Relaxed structures: P-6m2 GaSe(0001) on P63mc ZnO(0001)B

3 cells of GaSe(0001) on 4 of ZnO(0001)B, with [1-100] along [11-20]; the film is strained by −0.7% and −0.7% in the plane and +0.6% along its normal. The learned potential PET-MAD placed the film on the substrate, for up to three pairs of terminations. DFT then relaxed up to 6 Å on each side of the interface, with the rest of the substrate held and the rest of the film rigid, and the same atoms of each slab alone.

The interface (24 Ga, 36 O, 24 Se and 36 Zn atoms), relaxed in r2SCAN+rVV10:
120
Lattice="6.4641 0 0 3.232 5.5981 0 0 0 67.2" pbc="T T F"
Zn 3.262 1.895 6.972
Zn 6.437 1.898 6.978
Zn 4.85 4.635 6.977
O 1.617 0.942 7.232
O 4.85 0.963 7.245
O 3.241 3.739 7.245
O 6.46 3.741 7.248
Zn 4.848 0.887 9.179
Zn 3.189 3.76 9.183
Zn 6.507 3.761 9.186
Zn 1.617 0.937 9.316
O 3.239 1.874 9.859
O 6.459 1.873 9.859
O 4.848 4.663 9.859
O 8.081 4.67 9.897
Zn 3.232 1.866 11.834
Zn 6.464 1.866 11.834
Zn 4.848 4.665 11.834
Zn 8.08 4.665 11.834
O 1.616 0.933 12.459
O 4.848 0.933 12.459
O 3.232 3.732 12.459
O 6.464 3.732 12.459
Zn 1.616 0.933 14.435
Zn 4.848 0.933 14.435
Zn 3.232 3.732 14.435
Zn 6.464 3.732 14.435
O 3.232 1.866 15.06
O 6.464 1.866 15.06
O 4.848 4.665 15.06
O 8.08 4.665 15.06
Zn 3.232 1.866 17.036
Zn 6.464 1.866 17.036
Zn 4.848 4.665 17.036
Zn 8.08 4.665 17.036
O 1.616 0.933 17.661
O 4.848 0.933 17.661
O 3.232 3.732 17.661
O 6.464 3.732 17.661
Zn 1.616 0.933 19.637
Zn 4.848 0.933 19.637
Zn 3.232 3.732 19.637
Zn 6.464 3.732 19.637
O 3.232 1.866 20.262
O 6.464 1.866 20.262
O 4.848 4.665 20.262
O 8.08 4.665 20.262
Zn 3.232 1.866 22.238
Zn 6.464 1.866 22.238
Zn 4.848 4.665 22.238
Zn 8.08 4.665 22.238
O 1.616 0.933 22.863
O 4.848 0.933 22.863
O 3.232 3.732 22.863
O 6.464 3.732 22.863
Zn 1.652 0.951 24.843
Zn 4.812 0.951 24.843
Zn 3.232 3.688 24.843
Zn 6.464 3.729 24.8
O 6.464 1.86 25.396
O 4.845 4.664 25.396
O 8.083 4.664 25.396
O 3.232 1.863 25.636
Zn 6.464 1.971 27.339
Zn 4.943 4.606 27.338
Zn 7.986 4.606 27.338
Zn 3.233 1.861 27.698
O 6.464 3.728 28.026
O 1.518 0.872 28.111
O 4.948 0.871 28.113
O 3.232 3.841 28.111
Zn 3.233 5.593 29.056
Se 6.474 3.72 31.119
Se 3.242 1.855 31.159
Se 3.243 5.587 31.47
Ga 5.341 1.977 32.409
Ga 2.086 3.611 32.409
Ga 5.533 5.573 32.408
Ga 5.391 1.868 34.84
Ga 2.157 3.708 34.84
Ga 5.413 5.586 34.839
Se 3.243 1.855 36.006
Se 6.475 3.721 36.006
Se 3.243 5.587 36.006
Se 5.4 1.855 39.297
Se 2.168 3.721 39.297
Se 5.4 5.587 39.297
Ga 1.09 1.855 40.466
Ga 4.322 3.721 40.466
Ga 7.554 5.587 40.466
Ga 1.09 1.854 42.899
Ga 4.322 3.72 42.899
Ga 7.554 5.586 42.899
Se 5.4 1.855 44.069
Se 2.168 3.721 44.069
Se 5.4 5.587 44.069
Se 3.243 1.857 47.354
Se 6.475 3.723 47.354
Se 3.243 5.589 47.354
Ga 5.398 1.857 48.523
Ga 2.166 3.723 48.523
Ga 5.398 5.589 48.523
Ga 5.398 1.854 50.955
Ga 2.166 3.72 50.955
Ga 5.398 5.586 50.955
Se 3.243 1.855 52.127
Se 6.475 3.721 52.127
Se 3.243 5.587 52.127
Se 5.4 1.855 55.417
Se 2.168 3.721 55.417
Se 5.4 5.587 55.417
Ga 1.091 1.855 56.586
Ga 4.323 3.721 56.586
Ga 7.555 5.587 56.586
Ga 1.09 1.851 59.025
Ga 4.322 3.717 59.025
Ga 7.554 5.583 59.025
Se 5.401 1.852 60.198
Se 2.168 3.718 60.198
Se 5.401 5.584 60.198

The strained slab of P-6m2 GaSe(0001) alone (24 Ga and 24 Se atoms), relaxed in r2SCAN+rVV10:
48
Lattice="6.4641 0 0 3.232 5.5981 0 0 0 43.2" pbc="T T F"
Se 3.247 1.855 7.114
Se 6.478 3.719 7.113
Se 3.247 5.585 7.114
Ga 5.4 1.852 8.287
Ga 2.168 3.719 8.286
Ga 5.402 5.585 8.286
Ga 5.401 1.855 10.725
Ga 2.169 3.721 10.724
Ga 5.401 5.588 10.724
Se 3.246 1.856 11.895
Se 6.478 3.722 11.895
Se 3.246 5.588 11.895
Se 5.402 1.856 15.186
Se 2.17 3.722 15.186
Se 5.402 5.588 15.186
Ga 1.093 1.857 16.355
Ga 4.325 3.723 16.355
Ga 7.557 5.589 16.355
Ga 1.093 1.856 18.788
Ga 4.325 3.722 18.788
Ga 7.557 5.588 18.788
Se 5.402 1.856 19.958
Se 2.17 3.722 19.958
Se 5.402 5.588 19.958
Se 3.245 1.858 23.244
Se 6.477 3.724 23.244
Se 3.245 5.59 23.244
Ga 5.4 1.858 24.412
Ga 2.168 3.724 24.412
Ga 5.4 5.59 24.412
Ga 5.401 1.856 26.844
Ga 2.169 3.722 26.844
Ga 5.401 5.588 26.844
Se 3.246 1.856 28.016
Se 6.478 3.722 28.016
Se 3.246 5.588 28.016
Se 5.402 1.856 31.307
Se 2.17 3.722 31.307
Se 5.402 5.588 31.307
Ga 1.094 1.856 32.475
Ga 4.326 3.722 32.475
Ga 7.558 5.588 32.475
Ga 1.093 1.853 34.915
Ga 4.325 3.718 34.915
Ga 7.557 5.584 34.915
Se 5.403 1.853 36.087
Se 2.171 3.719 36.087
Se 5.403 5.585 36.087

The interface (24 Ga, 36 O, 24 Se and 36 Zn atoms), relaxed in r2SCAN+rVV10:
120
Lattice="6.4641 0 0 3.232 5.5981 0 0 0 67.2" pbc="T T F"
Zn 3.262 1.895 6.976
Zn 6.437 1.898 6.981
Zn 4.85 4.635 6.981
O 1.617 0.942 7.235
O 4.85 0.963 7.248
O 3.241 3.739 7.248
O 6.46 3.741 7.252
Zn 4.848 0.887 9.183
Zn 3.189 3.76 9.186
Zn 6.507 3.761 9.189
Zn 1.617 0.937 9.32
O 3.239 1.874 9.862
O 6.459 1.873 9.862
O 4.848 4.663 9.863
O 8.081 4.67 9.901
Zn 3.232 1.866 11.837
Zn 6.464 1.866 11.837
Zn 4.848 4.665 11.837
Zn 8.08 4.665 11.837
O 1.616 0.933 12.463
O 4.848 0.933 12.463
O 3.232 3.732 12.463
O 6.464 3.732 12.463
Zn 1.616 0.933 14.438
Zn 4.848 0.933 14.438
Zn 3.232 3.732 14.438
Zn 6.464 3.732 14.438
O 3.232 1.866 15.064
O 6.464 1.866 15.064
O 4.848 4.665 15.064
O 8.08 4.665 15.064
Zn 3.232 1.866 17.039
Zn 6.464 1.866 17.039
Zn 4.848 4.665 17.039
Zn 8.08 4.665 17.039
O 1.616 0.933 17.665
O 4.848 0.933 17.665
O 3.232 3.732 17.665
O 6.464 3.732 17.665
Zn 1.616 0.933 19.64
Zn 4.848 0.933 19.64
Zn 3.232 3.732 19.64
Zn 6.464 3.732 19.64
O 3.232 1.866 20.266
O 6.464 1.866 20.266
O 4.848 4.665 20.266
O 8.08 4.665 20.266
Zn 3.232 1.866 22.241
Zn 6.464 1.866 22.241
Zn 4.848 4.665 22.241
Zn 8.08 4.665 22.241
O 1.616 0.933 22.866
O 4.848 0.933 22.866
O 3.232 3.732 22.866
O 6.464 3.732 22.866
Zn 1.616 0.929 24.804
Zn 4.848 0.888 24.847
Zn 3.197 3.749 24.847
Zn 6.5 3.75 24.847
O 3.235 1.864 25.4
O 6.462 1.864 25.399
O 4.848 4.659 25.4
O 8.081 4.661 25.639
Zn 3.138 1.805 27.342
Zn 6.559 1.806 27.341
Zn 4.849 4.769 27.343
Zn 8.081 4.659 27.702
O 1.617 0.928 28.03
O 4.849 1.04 28.114
O 3.333 3.669 28.117
O 6.366 3.669 28.116
Zn 4.85 2.791 29.06
Se 1.629 0.9 31.121
Se 8.092 4.633 31.161
Se 4.86 2.768 31.474
Ga 3.704 0.791 32.411
Ga 7.15 2.753 32.411
Ga 3.727 4.756 32.413
Ga 3.775 0.889 34.842
Ga 7.03 2.767 34.842
Ga 3.777 4.647 34.843
Se 1.629 0.902 36.008
Se 4.861 2.768 36.008
Se 8.093 4.634 36.008
Se 5.936 0.904 39.293
Se 2.704 2.77 39.293
Se 5.936 4.636 39.293
Ga 1.627 0.904 40.461
Ga 4.859 2.77 40.461
Ga 8.091 4.636 40.461
Ga 1.627 0.901 42.894
Ga 4.859 2.768 42.894
Ga 8.091 4.634 42.894
Se 5.936 0.902 44.065
Se 2.705 2.768 44.065
Se 5.936 4.634 44.065
Se 1.629 0.902 47.356
Se 4.861 2.768 47.356
Se 8.093 4.634 47.356
Ga 3.783 0.902 48.525
Ga 7.016 2.768 48.525
Ga 3.783 4.634 48.525
Ga 3.784 0.901 50.958
Ga 7.016 2.768 50.958
Ga 3.784 4.633 50.958
Se 1.629 0.902 52.129
Se 4.861 2.768 52.129
Se 8.093 4.634 52.129
Se 5.936 0.904 55.414
Se 2.704 2.77 55.414
Se 5.936 4.636 55.414
Ga 1.628 0.903 56.583
Ga 4.86 2.769 56.583
Ga 8.092 4.635 56.583
Ga 1.626 0.9 59.022
Ga 4.858 2.767 59.022
Ga 8.09 4.633 59.022
Se 5.936 0.901 60.195
Se 2.704 2.767 60.195
Se 5.936 4.633 60.195

The strained slab of P-6m2 GaSe(0001) alone (24 Ga and 24 Se atoms), relaxed in r2SCAN+rVV10:
48
Lattice="6.4641 0 0 3.232 5.5981 0 0 0 43.2" pbc="T T F"
Se 1.631 0.898 7.118
Se 4.862 2.764 7.116
Se 8.095 4.629 7.118
Ga 3.784 0.897 8.29
Ga 7.016 2.763 8.289
Ga 3.784 4.63 8.289
Ga 3.785 0.9 10.727
Ga 7.017 2.766 10.728
Ga 3.785 4.632 10.727
Se 1.63 0.901 11.897
Se 4.862 2.767 11.897
Se 8.094 4.633 11.897
Se 5.937 0.902 15.182
Se 2.705 2.768 15.182
Se 5.937 4.634 15.182
Ga 1.628 0.903 16.351
Ga 4.86 2.769 16.351
Ga 8.092 4.635 16.351
Ga 1.628 0.9 18.783
Ga 4.86 2.766 18.783
Ga 8.092 4.632 18.783
Se 5.937 0.901 19.955
Se 2.705 2.767 19.955
Se 5.938 4.633 19.955
Se 1.63 0.901 23.246
Se 4.862 2.767 23.246
Se 8.094 4.633 23.246
Ga 3.784 0.901 24.415
Ga 7.017 2.767 24.415
Ga 3.785 4.633 24.415
Ga 3.785 0.9 26.848
Ga 7.017 2.766 26.848
Ga 3.785 4.632 26.848
Se 1.63 0.901 28.018
Se 4.862 2.767 28.018
Se 8.094 4.633 28.018
Se 5.937 0.902 31.303
Se 2.705 2.768 31.303
Se 5.937 4.634 31.303
Ga 1.629 0.902 32.472
Ga 4.861 2.768 32.472
Ga 8.093 4.634 32.472
Ga 1.627 0.899 34.911
Ga 4.859 2.765 34.911
Ga 8.091 4.631 34.911
Se 5.937 0.9 36.084
Se 2.705 2.766 36.084
Se 5.937 4.632 36.084

The interface (24 Ga, 36 O, 24 Se and 36 Zn atoms), relaxed in r2SCAN+rVV10:
120
Lattice="6.4641 0 0 3.232 5.5981 0 0 0 67.2" pbc="T T F"
O 6.467 0.006 6.543
Zn 1.461 0.849 7.57
Zn 5.008 0.848 7.568
Zn 3.236 3.92 7.566
O 3.234 1.876 8.002
Zn 6.466 3.741 8.205
O 6.464 1.903 8.462
O 4.874 4.66 8.467
O 8.056 4.659 8.464
Zn 3.234 1.869 10.081
Zn 6.466 1.839 10.411
Zn 4.822 4.685 10.416
Zn 8.108 4.684 10.413
O 1.668 0.968 10.947
O 4.8 0.967 10.946
O 3.234 3.676 10.946
O 6.465 3.735 10.983
Zn 1.616 0.933 12.926
Zn 4.848 0.933 12.926
Zn 3.232 3.732 12.926
Zn 6.464 3.732 12.926
O 3.232 1.866 13.552
O 6.464 1.866 13.552
O 4.848 4.665 13.552
O 8.08 4.665 13.552
Zn 3.232 1.866 15.527
Zn 6.464 1.866 15.527
Zn 4.848 4.665 15.527
Zn 8.08 4.665 15.527
O 1.616 0.933 16.153
O 4.848 0.933 16.153
O 3.232 3.732 16.153
O 6.464 3.732 16.153
Zn 1.616 0.933 18.128
Zn 4.848 0.933 18.128
Zn 3.232 3.732 18.128
Zn 6.464 3.732 18.128
O 3.232 1.866 18.753
O 6.464 1.866 18.753
O 4.848 4.665 18.753
O 8.08 4.665 18.753
Zn 3.232 1.866 20.729
Zn 6.464 1.866 20.729
Zn 4.848 4.665 20.729
Zn 8.08 4.665 20.729
O 1.616 0.933 21.355
O 4.848 0.933 21.355
O 3.232 3.732 21.355
O 6.464 3.732 21.355
Zn 1.616 0.933 23.33
Zn 4.848 0.933 23.33
Zn 3.232 3.732 23.33
Zn 6.464 3.732 23.33
O 3.232 1.866 23.955
O 6.464 1.866 23.955
O 4.848 4.665 23.955
O 8.08 4.665 23.955
Zn 3.22 1.86 25.923
Zn 6.475 1.856 25.924
Zn 4.85 4.678 25.923
Zn 8.08 4.663 25.918
O 1.617 0.932 26.506
O 4.847 0.917 26.57
O 3.221 3.74 26.572
O 6.478 3.737 26.571
Zn 1.617 0.932 28.531
Zn 4.843 1.178 28.515
Zn 3.45 3.613 28.516
Zn 6.254 3.602 28.515
O 6.493 1.84 29.067
O 3.198 1.853 29.068
O 4.857 4.701 29.068
Se 8.084 4.673 31.632
Se 1.62 0.941 31.733
Se 4.852 2.807 31.726
Ga 3.777 0.937 32.858
Ga 7.009 2.81 32.859
Ga 3.77 4.673 32.858
Ga 3.784 0.93 35.29
Ga 7.015 2.817 35.29
Ga 3.765 4.672 35.29
Se 1.623 0.941 36.456
Se 4.855 2.807 36.456
Se 8.087 4.673 36.456
Se 5.93 0.943 39.741
Se 2.698 2.808 39.741
Se 5.93 4.674 39.741
Ga 1.621 0.943 40.91
Ga 4.853 2.809 40.91
Ga 8.085 4.675 40.91
Ga 1.621 0.94 43.342
Ga 4.853 2.806 43.342
Ga 8.085 4.672 43.342
Se 5.93 0.941 44.514
Se 2.699 2.807 44.514
Se 5.931 4.673 44.514
Se 1.623 0.941 47.805
Se 4.855 2.807 47.805
Se 8.087 4.673 47.805
Ga 3.777 0.941 48.974
Ga 7.01 2.807 48.974
Ga 3.778 4.673 48.974
Ga 3.778 0.94 51.407
Ga 7.01 2.806 51.407
Ga 3.778 4.672 51.407
Se 1.623 0.941 52.577
Se 4.855 2.807 52.577
Se 8.087 4.673 52.577
Se 5.93 0.943 55.862
Se 2.698 2.808 55.862
Se 5.93 4.674 55.862
Ga 1.622 0.942 57.031
Ga 4.854 2.808 57.031
Ga 8.086 4.674 57.031
Ga 1.62 0.939 59.47
Ga 4.852 2.805 59.47
Ga 8.084 4.671 59.47
Se 5.93 0.94 60.643
Se 2.698 2.806 60.643
Se 5.93 4.672 60.643
